Relaxed structures: R-3m Ti5Al2C3(0001) on P63mc AlN(10-10)

10 cells of Ti5Al2C3(0001) on 5 of AlN(10-10), with [4-510] along [2-423]; the film is strained by −0.4% and −4.6% in the plane and +1.5% along its normal. The learned potential PET-MAD placed the film on the substrate, for up to three pairs of terminations. DFT then relaxed up to 6 Å on each side of the interface, with the rest of the substrate held and the rest of the film rigid, and the same atoms of each slab alone.

The interface (90 Al, 30 C, 70 N and 50 Ti atoms), relaxed in r2SCAN+rVV10:
240
Lattice="-6.2031 4.9718 0 -3.1016 -9.9436 0 0 0 48" pbc="T T F"
N -6.205 -6.856 7.432
N -3.103 -6.856 7.432
N -6.205 -1.884 7.432
N -3.103 -1.884 7.432
N -6.205 3.088 7.432
Al -6.206 -5.106 7.628
Al -3.104 -5.106 7.628
Al -6.206 -0.134 7.628
Al -3.104 -0.134 7.628
Al -6.206 4.838 7.628
Al -4.653 -7.439 8.198
Al -7.755 -2.468 8.198
Al -4.653 -2.468 8.198
Al -1.552 -2.468 8.198
Al -4.653 2.504 8.198
N -7.757 -4.367 8.261
N -4.655 -4.367 8.261
N -1.553 -4.367 8.261
N -4.655 0.605 8.261
N -1.553 0.605 8.261
N -4.654 -6.879 10.071
Al -7.755 -4.994 10.107
Al -4.654 -4.994 10.107
N -7.755 -1.907 10.071
N -4.654 -1.907 10.071
N -1.552 -1.907 10.071
Al -7.755 -0.022 10.107
Al -4.654 -0.022 10.107
Al -1.552 -0.023 10.107
N -4.654 3.065 10.071
N -3.103 -9.357 10.958
Al -6.204 -7.454 10.954
Al -3.103 -7.454 10.954
N -6.205 -4.386 10.958
N -3.103 -4.386 10.958
Al -6.204 -2.482 10.954
Al -3.103 -2.482 10.954
N -6.205 0.586 10.958
N -3.103 0.586 10.958
Al -6.204 2.49 10.954
N -6.203 -6.878 12.752
N -3.102 -6.878 12.752
Al -6.203 -4.98 12.752
Al -3.102 -4.98 12.752
N -6.203 -1.906 12.752
N -3.102 -1.906 12.752
Al -6.203 -0.008 12.752
Al -3.102 -0.008 12.752
N -6.203 3.066 12.752
Al -6.203 4.963 12.752
Al -4.652 -7.466 13.647
N -7.754 -4.392 13.647
N -4.652 -4.392 13.647
N -1.551 -4.392 13.647
Al -7.754 -2.494 13.647
Al -4.652 -2.494 13.647
Al -1.551 -2.494 13.647
N -4.652 0.58 13.647
N -1.551 0.58 13.647
Al -4.652 2.478 13.647
N -4.652 -6.878 15.438
Al -7.754 -4.98 15.438
Al -4.652 -4.98 15.438
N -7.754 -1.906 15.438
N -4.652 -1.906 15.438
N -1.551 -1.906 15.438
Al -7.754 -0.008 15.438
Al -4.652 -0.008 15.438
Al -1.551 -0.008 15.438
N -4.652 3.066 15.438
N -3.102 -9.364 16.334
Al -3.102 -7.466 16.334
N -6.203 -4.392 16.334
N -3.102 -4.392 16.334
Al -6.203 -2.494 16.334
Al -3.102 -2.494 16.334
N -6.203 0.58 16.334
N -3.102 0.58 16.334
Al -6.203 2.478 16.334
Al -3.102 2.478 16.334
N -6.203 -6.878 18.124
N -3.102 -6.878 18.124
Al -6.203 -4.98 18.124
Al -3.102 -4.98 18.124
N -6.203 -1.906 18.124
N -3.102 -1.906 18.124
Al -6.203 -0.008 18.124
Al -3.102 -0.008 18.124
N -6.203 3.066 18.124
Al -6.203 4.963 18.124
Al -4.652 -7.466 19.02
N -7.754 -4.392 19.02
N -4.652 -4.392 19.02
N -1.551 -4.392 19.02
Al -7.754 -2.494 19.02
Al -4.652 -2.494 19.02
Al -1.551 -2.494 19.02
N -4.652 0.58 19.02
N -1.551 0.58 19.02
Al -4.652 2.478 19.02
N -4.645 -6.876 20.8
Al -7.756 -4.976 20.83
Al -4.642 -4.98 20.823
N -7.742 -1.908 20.806
N -4.649 -1.902 20.792
N -1.554 -1.904 20.78
Al -7.747 -0.012 20.835
Al -4.646 -0.008 20.832
Al -1.556 -0.005 20.828
N -4.655 3.067 20.796
N -3.114 -9.36 21.736
Al -3.095 -7.47 21.685
N -6.19 -4.393 21.727
Al -6.187 -2.502 21.684
Al -3.097 -2.495 21.66
Al -6.215 2.471 21.655
Al -3.099 2.479 21.675
N -3.094 -4.392 21.754
N -6.19 0.571 21.766
N -3.105 0.586 21.765
N -6.215 -6.871 23.436
N -3.079 -1.866 23.405
N -6.27 3.09 23.396
N -3.076 -6.883 23.456
Al -6.182 -4.978 23.541
N -6.147 -1.921 23.47
Al -3.083 -5.01 23.58
Al -6.182 -0.032 23.593
Al -3.09 0.038 23.607
Al -0.037 0.01 23.561
Al -4.56 -2.493 24.327
Al -1.571 -2.54 24.322
Al -4.738 2.589 24.294
Al -4.652 -7.394 24.381
N -7.744 -4.437 24.398
Al -7.717 -2.548 24.353
N -4.637 -4.418 24.541
N -1.542 -4.439 24.514
N -1.552 0.579 24.596
N -4.651 0.616 24.675
Ti -7.928 -4.513 26.487
Ti -6.466 0.483 26.505
Ti -5.118 -5.58 26.598
Ti -3.005 -3.529 26.579
Ti -3.696 -0.568 26.55
Ti -4.54 -8.534 26.665
Ti -2.402 -6.537 26.719
Ti -5.844 -2.558 26.705
Ti -0.794 -1.517 26.685
Ti -4.228 2.374 26.764
C -6.821 -5.86 27.685
C -1.88 -4.856 27.704
C -4.675 -3.88 27.715
C -2.505 -1.886 27.694
C -5.316 -0.882 27.673
C -0.291 0.115 27.717
C -3.105 1.03 27.733
C -5.916 2.074 27.733
C -4.052 -6.859 27.795
C -7.482 -2.888 27.787
Ti -2.915 -8.19 29.049
Ti -3.534 -5.194 29.035
Ti -6.328 -4.221 29.024
Ti -1.371 -3.208 29.021
Ti -4.152 -2.222 29.024
Ti -6.945 -1.212 29.039
Ti -1.982 -0.253 29.027
Ti -4.785 0.741 29.04
Ti -5.38 3.753 29.036
Ti -5.701 -7.2 29.051
C -4.573 -8.526 30.341
C -2.402 -6.528 30.346
C -5.194 -5.535 30.335
C -7.98 -4.545 30.329
C -3.023 -3.546 30.329
C -5.81 -2.553 30.334
C -0.847 -1.561 30.332
C -3.642 -0.568 30.325
C -6.437 0.43 30.324
C -4.259 2.412 30.337
Ti -4.068 -6.868 31.436
Ti -6.859 -5.874 31.436
Ti -1.897 -4.88 31.436
Ti -4.688 -3.885 31.436
Ti -7.48 -2.891 31.436
Ti -2.517 -1.896 31.436
Ti -5.308 -0.902 31.436
Ti -0.346 0.092 31.436
Ti -3.137 1.087 31.436
Ti -5.929 2.081 31.436
Al -2.938 -8.196 33.737
Al -5.73 -7.201 33.737
Al -3.559 -5.213 33.737
Al -6.35 -4.218 33.737
Al -1.387 -3.224 33.737
Al -4.179 -2.229 33.737
Al -6.97 -1.235 33.737
Al -2.008 -0.241 33.737
Al -4.799 0.754 33.737
Al -5.419 3.737 33.737
Ti -4.068 -6.866 36.006
Ti -6.86 -5.871 36.006
Ti -1.897 -4.877 36.006
Ti -4.689 -3.883 36.006
Ti -7.48 -2.888 36.006
Ti -2.518 -1.894 36.006
Ti -5.309 -0.899 36.006
Ti -0.346 0.095 36.006
Ti -3.138 1.089 36.006
Ti -5.929 2.084 36.006
C -4.577 -8.521 37.171
C -2.406 -6.533 37.171
C -5.198 -5.538 37.171
C -7.989 -4.544 37.171
C -3.026 -3.549 37.171
C -5.818 -2.555 37.171
C -0.855 -1.561 37.171
C -3.647 -0.566 37.171
C -6.438 0.428 37.171
C -4.267 2.417 37.171
Ti -2.916 -8.19 38.347
Ti -5.707 -7.196 38.347
Ti -3.536 -5.207 38.347
Ti -6.328 -4.212 38.347
Ti -1.365 -3.218 38.347
Ti -4.157 -2.224 38.347
Ti -6.948 -1.229 38.347
Ti -1.985 -0.235 38.347
Ti -4.777 0.759 38.347
Ti -5.397 3.743 38.347
Al -4.038 -6.867 40.603
Al -6.83 -5.873 40.603
Al -1.867 -4.878 40.603
Al -4.659 -3.884 40.603
Al -7.45 -2.889 40.603
Al -2.488 -1.895 40.603
Al -5.279 -0.901 40.603
Al -0.316 0.094 40.603
Al -3.108 1.088 40.603
Al -5.899 2.082 40.603

The strained slab of R-3m Ti5Al2C3(0001) alone (20 Al, 30 C and 50 Ti atoms), relaxed in r2SCAN+rVV10:
100
Lattice="-6.2031 4.9718 0 -3.1016 -9.9436 0 0 0 28" pbc="T T F"
Ti -4.529 -8.569 7.045
Ti -2.358 -6.58 7.045
Ti -5.149 -5.586 7.045
Ti -7.941 -4.592 7.045
Ti -2.978 -3.597 7.045
Ti -5.77 -2.603 7.045
Ti -0.807 -1.609 7.045
Ti -3.599 -0.614 7.045
Ti -6.39 0.38 7.045
Ti -4.219 2.369 7.045
C -4.027 -6.917 8.113
C -6.819 -5.923 8.113
C -1.856 -4.928 8.113
C -4.648 -3.934 8.113
C -7.439 -2.94 8.113
C -2.477 -1.945 8.113
C -5.268 -0.951 8.113
C -0.306 0.043 8.113
C -3.097 1.038 8.113
C -5.888 2.032 8.113
Ti -2.893 -8.242 9.44
Ti -5.684 -7.248 9.44
Ti -3.513 -5.26 9.44
Ti -6.305 -4.265 9.44
Ti -1.342 -3.271 9.44
Ti -4.133 -2.276 9.44
Ti -6.925 -1.282 9.44
Ti -1.962 -0.288 9.441
Ti -4.754 0.707 9.44
Ti -5.374 3.69 9.441
C -4.551 -8.573 10.737
C -2.38 -6.584 10.737
C -5.171 -5.59 10.737
C -7.963 -4.596 10.737
C -3 -3.601 10.737
C -5.792 -2.607 10.737
C -0.829 -1.613 10.737
C -3.621 -0.618 10.737
C -6.412 0.376 10.737
C -4.241 2.365 10.737
Ti -4.048 -6.921 11.836
Ti -6.839 -5.926 11.836
Ti -1.877 -4.932 11.836
Ti -4.668 -3.938 11.836
Ti -7.46 -2.943 11.836
Ti -2.497 -1.949 11.836
Ti -5.289 -0.955 11.836
Ti -0.326 0.04 11.836
Ti -3.117 1.034 11.836
Ti -5.909 2.029 11.836
Al -2.918 -8.248 14.137
Al -5.71 -7.254 14.137
Al -3.539 -5.265 14.137
Al -6.33 -4.271 14.137
Al -1.368 -3.276 14.137
Al -4.159 -2.282 14.137
Al -6.95 -1.288 14.137
Al -1.988 -0.293 14.137
Al -4.779 0.701 14.137
Al -5.4 3.684 14.137
Ti -4.048 -6.918 16.406
Ti -6.84 -5.924 16.406
Ti -1.877 -4.929 16.406
Ti -4.669 -3.935 16.406
Ti -7.46 -2.941 16.406
Ti -2.498 -1.946 16.406
Ti -5.289 -0.952 16.406
Ti -0.327 0.042 16.406
Ti -3.118 1.037 16.406
Ti -5.909 2.031 16.406
C -4.557 -8.574 17.571
C -2.386 -6.585 17.571
C -5.178 -5.591 17.571
C -7.969 -4.596 17.571
C -3.007 -3.602 17.571
C -5.798 -2.607 17.571
C -0.836 -1.613 17.571
C -3.627 -0.619 17.571
C -6.418 0.376 17.571
C -4.247 2.364 17.571
Ti -2.896 -8.242 18.748
Ti -5.687 -7.248 18.748
Ti -3.516 -5.259 18.748
Ti -6.308 -4.265 18.748
Ti -1.345 -3.271 18.748
Ti -4.137 -2.276 18.748
Ti -6.928 -1.282 18.748
Ti -1.966 -0.288 18.748
Ti -4.757 0.707 18.748
Ti -5.377 3.69 18.748
Al -4.018 -6.919 21.004
Al -6.81 -5.925 21.004
Al -1.847 -4.931 21.004
Al -4.639 -3.936 21.004
Al -7.43 -2.942 21.004
Al -2.468 -1.948 21.004
Al -5.259 -0.953 21.004
Al -0.297 0.041 21.004
Al -3.088 1.036 21.004
Al -5.879 2.03 21.004

The interface (90 Al, 30 C, 70 N and 50 Ti atoms), relaxed in r2SCAN+rVV10:
240
Lattice="-6.2031 4.9718 0 -3.1016 -9.9436 0 0 0 48" pbc="T T F"
N -6.205 -6.856 7.421
N -3.103 -6.856 7.421
N -6.205 -1.884 7.421
N -3.103 -1.884 7.421
N -6.205 3.088 7.421
Al -6.206 -5.106 7.617
Al -3.104 -5.106 7.617
Al -6.206 -0.134 7.617
Al -3.104 -0.134 7.617
Al -6.206 4.838 7.617
Al -4.653 -7.439 8.187
Al -7.755 -2.468 8.187
Al -4.653 -2.468 8.187
Al -1.552 -2.468 8.187
Al -4.653 2.504 8.187
N -7.757 -4.367 8.25
N -4.655 -4.367 8.25
N -1.553 -4.367 8.25
N -4.655 0.605 8.25
N -1.553 0.605 8.25
N -4.654 -6.879 10.061
Al -7.755 -4.994 10.097
Al -4.654 -4.994 10.097
N -7.755 -1.907 10.061
N -4.654 -1.907 10.061
N -1.552 -1.907 10.061
Al -7.755 -0.022 10.097
Al -4.654 -0.022 10.097
Al -1.552 -0.023 10.097
N -4.654 3.065 10.061
N -3.103 -9.357 10.947
Al -6.204 -7.454 10.943
Al -3.103 -7.454 10.943
N -6.205 -4.386 10.947
N -3.103 -4.386 10.947
Al -6.204 -2.482 10.943
Al -3.103 -2.482 10.943
N -6.205 0.586 10.947
N -3.103 0.586 10.947
Al -6.204 2.49 10.943
N -6.203 -6.878 12.741
N -3.102 -6.878 12.741
Al -6.203 -4.98 12.741
Al -3.102 -4.98 12.741
N -6.203 -1.906 12.741
N -3.102 -1.906 12.741
Al -6.203 -0.008 12.741
Al -3.102 -0.008 12.741
N -6.203 3.066 12.741
Al -6.203 4.963 12.741
Al -4.652 -7.466 13.637
N -7.754 -4.392 13.637
N -4.652 -4.392 13.637
N -1.551 -4.392 13.637
Al -7.754 -2.494 13.637
Al -4.652 -2.494 13.637
Al -1.551 -2.494 13.637
N -4.652 0.58 13.637
N -1.551 0.58 13.637
Al -4.652 2.478 13.637
N -4.652 -6.878 15.428
Al -7.754 -4.98 15.428
Al -4.652 -4.98 15.428
N -7.754 -1.906 15.428
N -4.652 -1.906 15.428
N -1.551 -1.906 15.428
Al -7.754 -0.008 15.428
Al -4.652 -0.008 15.428
Al -1.551 -0.008 15.428
N -4.652 3.066 15.428
N -3.102 -9.364 16.323
Al -3.102 -7.466 16.323
N -6.203 -4.392 16.323
N -3.102 -4.392 16.323
Al -6.203 -2.494 16.323
Al -3.102 -2.494 16.323
N -6.203 0.58 16.323
N -3.102 0.58 16.323
Al -6.203 2.478 16.323
Al -3.102 2.478 16.323
N -6.203 -6.878 18.113
N -3.102 -6.878 18.113
Al -6.203 -4.98 18.113
Al -3.102 -4.98 18.113
N -6.203 -1.906 18.113
N -3.102 -1.906 18.113
Al -6.203 -0.008 18.113
Al -3.102 -0.008 18.113
N -6.203 3.066 18.113
Al -6.203 4.963 18.113
Al -4.652 -7.466 19.009
N -7.754 -4.392 19.009
N -4.652 -4.392 19.009
N -1.551 -4.392 19.009
Al -7.754 -2.494 19.009
Al -4.652 -2.494 19.009
Al -1.551 -2.494 19.009
N -4.652 0.58 19.009
N -1.551 0.58 19.009
Al -4.652 2.478 19.009
N -4.648 -6.88 20.796
Al -7.75 -4.976 20.81
Al -4.647 -4.983 20.81
N -7.748 -1.906 20.795
N -4.647 -1.906 20.784
N -1.547 -1.905 20.791
Al -7.749 -0.008 20.814
Al -4.652 -0.009 20.807
Al -1.549 -0.007 20.81
N -4.647 3.07 20.795
N -3.099 -9.36 21.719
Al -3.095 -7.463 21.682
N -6.195 -4.396 21.719
N -3.098 -4.399 21.726
Al -6.191 -2.497 21.672
Al -3.1 -2.505 21.667
N -6.198 0.584 21.718
N -3.103 0.581 21.715
Al -6.201 2.474 21.674
Al -3.098 2.475 21.68
N -6.173 -1.867 23.433
N -3.112 -1.911 23.432
N -6.183 -6.884 23.473
N -3.101 -6.852 23.467
Al -6.194 -4.982 23.53
Al -6.19 0.015 23.539
Al -3.112 -0.037 23.511
N -6.188 3.063 23.453
Al -6.179 4.948 23.522
Al -3.107 -4.954 23.553
Al -7.723 -2.428 24.325
Al -4.634 -7.543 24.354
N -4.67 -4.386 24.45
N -7.742 -4.316 24.382
N -1.537 -4.342 24.439
Al -4.651 -2.485 24.381
Al -1.561 -2.442 24.367
N -1.55 0.481 24.424
Al -4.637 2.461 24.359
N -4.634 0.571 24.451
Al -7.674 -4.239 26.301
Al -1.609 -0.037 26.331
Al -4.668 -4.535 26.401
Al -1.478 -4.39 26.379
Al -4.65 0.314 26.4
Al -6.002 -7.138 26.714
Al -3.481 -7.123 26.713
Al -3.259 -2.271 26.713
Al -6.452 -1.808 26.681
Al -5.454 3.198 26.721
Ti -2.873 -4.001 28.833
Ti -0.759 -2.005 28.849
Ti -6.257 -0.019 28.799
Ti -4.387 -8.904 28.86
Ti -4.981 -5.992 28.909
Ti -7.8 -5.04 28.864
Ti -5.599 -3.031 28.88
Ti -8.365 -2.019 28.929
Ti -3.475 -0.946 28.907
Ti -4.126 1.965 28.907
C -0.182 -0.357 29.934
C -3.867 -7.309 30.007
C -6.68 -6.325 29.984
C -1.71 -5.319 29.954
C -4.498 -4.334 29.996
C -7.279 -3.364 29.975
C -2.372 -2.338 29.981
C -5.138 -1.341 29.962
C -2.952 0.672 29.98
C -5.794 1.646 29.959
Ti -2.75 -8.646 31.278
Ti -5.548 -7.639 31.286
Ti -3.366 -5.655 31.282
Ti -6.165 -4.666 31.281
Ti -1.217 -3.666 31.262
Ti -3.999 -2.668 31.28
Ti -6.78 -1.676 31.277
Ti -1.828 -0.677 31.274
Ti -4.632 0.317 31.279
Ti -5.255 3.291 31.271
C -2.245 -6.98 32.573
C -5.037 -5.986 32.573
C -7.828 -4.991 32.573
C -2.866 -3.997 32.573
C -5.657 -3.002 32.573
C -0.695 -2.008 32.573
C -3.486 -1.014 32.573
C -6.278 -0.019 32.573
C -1.315 0.975 32.573
C -4.106 1.969 32.573
Ti -3.909 -7.312 33.685
Ti -6.7 -6.317 33.685
Ti -1.738 -5.323 33.685
Ti -4.529 -4.328 33.685
Ti -7.32 -3.334 33.685
Ti -2.358 -2.34 33.685
Ti -5.149 -1.345 33.685
Ti -0.187 -0.351 33.685
Ti -2.978 0.643 33.685
Ti -5.769 1.638 33.685
Al -2.779 -8.639 35.986
Al -5.57 -7.645 35.986
Al -3.399 -5.656 35.986
Al -6.191 -4.661 35.986
Al -1.228 -3.667 35.986
Al -4.02 -2.673 35.986
Al -6.811 -1.678 35.986
Al -1.849 -0.684 35.986
Al -4.64 0.31 35.986
Al -5.26 3.293 35.986
Ti -3.906 -7.308 38.26
Ti -6.698 -6.314 38.26
Ti -1.735 -5.319 38.26
Ti -4.527 -4.325 38.26
Ti -7.318 -3.331 38.26
Ti -2.356 -2.336 38.26
Ti -5.147 -1.342 38.26
Ti -0.184 -0.348 38.26
Ti -2.976 0.647 38.26
Ti -5.767 1.641 38.26
C -2.242 -6.974 39.424
C -5.033 -5.98 39.424
C -7.824 -4.986 39.424
C -2.862 -3.991 39.424
C -5.653 -2.997 39.424
C -0.691 -2.003 39.424
C -3.482 -1.008 39.424
C -6.274 -0.014 39.424
C -1.311 0.98 39.424
C -4.103 1.975 39.424
Ti -2.752 -8.632 40.603
Ti -5.543 -7.638 40.603
Ti -3.372 -5.649 40.603
Ti -6.164 -4.654 40.603
Ti -1.201 -3.66 40.603
Ti -3.992 -2.666 40.603
Ti -6.784 -1.671 40.603
Ti -1.821 -0.677 40.603
Ti -4.613 0.317 40.603
Ti -5.233 3.301 40.603

The strained slab of R-3m Ti5Al2C3(0001) alone (20 Al, 30 C and 50 Ti atoms), relaxed in r2SCAN+rVV10:
100
Lattice="-6.2031 4.9718 0 -3.1016 -9.9436 0 0 0 28" pbc="T T F"
Al -5.479 -7.679 7.004
Al -3.308 -5.691 7.003
Al -6.1 -4.696 7.004
Al -8.891 -3.702 7.004
Al -3.928 -2.707 7.004
Al -6.72 -1.713 7.004
Al -1.757 -0.719 7.004
Al -4.549 0.276 7.003
Al -7.34 1.27 7.004
Al -5.169 3.259 7.003
Ti -4.98 -6.024 9.274
Ti -7.771 -5.03 9.274
Ti -2.809 -4.035 9.274
Ti -5.6 -3.041 9.273
Ti -8.392 -2.047 9.273
Ti -3.429 -1.052 9.274
Ti -6.22 -0.058 9.274
Ti -1.258 0.937 9.274
Ti -4.049 1.931 9.274
Ti -6.841 2.925 9.274
C -3.854 -7.354 10.383
C -6.646 -6.36 10.383
C -1.683 -5.365 10.383
C -4.475 -4.371 10.383
C -7.266 -3.377 10.383
C -2.303 -2.382 10.383
C -5.095 -1.388 10.383
C -0.132 -0.394 10.383
C -2.924 0.601 10.383
C -5.715 1.595 10.383
Ti -2.722 -8.68 11.678
Ti -5.513 -7.685 11.678
Ti -3.342 -5.697 11.678
Ti -6.134 -4.702 11.678
Ti -1.171 -3.708 11.678
Ti -3.962 -2.713 11.678
Ti -6.754 -1.719 11.678
Ti -1.791 -0.725 11.678
Ti -4.583 0.27 11.678
Ti -5.203 3.253 11.678
C -2.209 -7.021 12.978
C -5.001 -6.027 12.978
C -7.792 -5.032 12.978
C -2.83 -4.038 12.978
C -5.621 -3.044 12.978
C -0.658 -2.049 12.978
C -3.45 -1.055 12.978
C -6.241 -0.06 12.978
C -1.279 0.934 12.978
C -4.07 1.928 12.978
Ti -3.872 -7.353 14.09
Ti -6.664 -6.358 14.09
Ti -1.701 -5.364 14.09
Ti -4.493 -4.37 14.09
Ti -7.284 -3.375 14.09
Ti -2.322 -2.381 14.09
Ti -5.113 -1.387 14.09
Ti -0.151 -0.392 14.09
Ti -2.942 0.602 14.09
Ti -5.733 1.597 14.09
Al -2.743 -8.68 16.391
Al -5.534 -7.686 16.391
Al -3.363 -5.697 16.391
Al -6.155 -4.703 16.391
Al -1.192 -3.708 16.391
Al -3.983 -2.714 16.391
Al -6.775 -1.72 16.391
Al -1.812 -0.725 16.391
Al -4.604 0.269 16.391
Al -5.224 3.252 16.391
Ti -3.87 -7.349 18.665
Ti -6.662 -6.355 18.665
Ti -1.699 -5.361 18.665
Ti -4.49 -4.366 18.665
Ti -7.282 -3.372 18.665
Ti -2.319 -2.378 18.665
Ti -5.111 -1.383 18.665
Ti -0.148 -0.389 18.665
Ti -2.94 0.606 18.665
Ti -5.731 1.6 18.665
C -2.205 -7.016 19.828
C -4.997 -6.021 19.828
C -7.788 -5.027 19.828
C -2.826 -4.033 19.828
C -5.617 -3.038 19.828
C -0.655 -2.044 19.828
C -3.446 -1.05 19.828
C -6.237 -0.055 19.828
C -1.275 0.939 19.828
C -4.066 1.934 19.828
Ti -2.716 -8.673 21.008
Ti -5.507 -7.679 21.008
Ti -3.336 -5.69 21.008
Ti -6.127 -4.696 21.008
Ti -1.165 -3.701 21.008
Ti -3.956 -2.707 21.008
Ti -6.748 -1.712 21.008
Ti -1.785 -0.718 21.008
Ti -4.577 0.276 21.008
Ti -5.197 3.259 21.008
